Relaxed surfaces of TaN2SiH (P3m1)

Miller indices refer to the conventional cell with roughly a = 3.0 Å, c = 6.9 Å. A slab's termination, or an adsorbate's site, needn't be the most stable one. Unless it was free, the lattice is the bulk crystal's, which may come from another functional.

A (0001) slab (2 H, 4 N, 2 Si and 2 Ta atoms), relaxed in r2SCAN+rVV10 with the first 4 atoms held:
10
Lattice="2.9104 0 0 -1.4552 2.5204 0 0 0 26.8382" pbc="T T F"
Si 0 1.68 11.596
N 1.455 0.84 12.112
H 0 1.68 14.726
Ta 0 0 15.856
H 0 1.68 7.419
Ta 0 0 8.574
N 0 1.68 9.871
N 0 1.68 17.144
Si 0 1.68 18.879
N 1.455 0.84 19.366

A (01-13) slab (6 H, 12 N, 6 Si and 6 Ta atoms), relaxed in r2SCAN+rVV10 with the first 13 atoms held:
30
Lattice="2.9104 0 0 -1.4552 10.4933 0 0 0 26.6252" pbc="T T F"
Si 1.455 6.378 10.945
N 0 7.342 11.155
H 0 1.687 12.185
N 1.455 5.187 12.183
Ta 0 3.682 12.535
Si 0 8.194 12.693
N 1.455 9.158 12.903
H 1.455 3.504 13.932
N 0 7.003 13.931
Ta 1.455 5.498 14.283
Si 1.455 10.01 14.44
N 1.455 0.481 14.651
H 0 5.32 15.68
Si 1.455 2.699 7.387
N 0 3.656 7.729
N 1.455 1.288 8.465
Ta 0 0.014 9.204
Si 0 4.574 9.197
N 1.455 5.519 9.425
N 0 3.332 10.417
H 0 10.344 10.574
Ta 1.455 1.88 10.748
N 1.455 8.83 15.711
Si 1.455 1.654 16.013
N 0 2.472 16.009
Ta 0 7.33 16.034
N 1.455 0.304 17.312
H 1.455 7.301 17.452
Ta 1.455 9.502 17.654
H 0 8.929 18.892
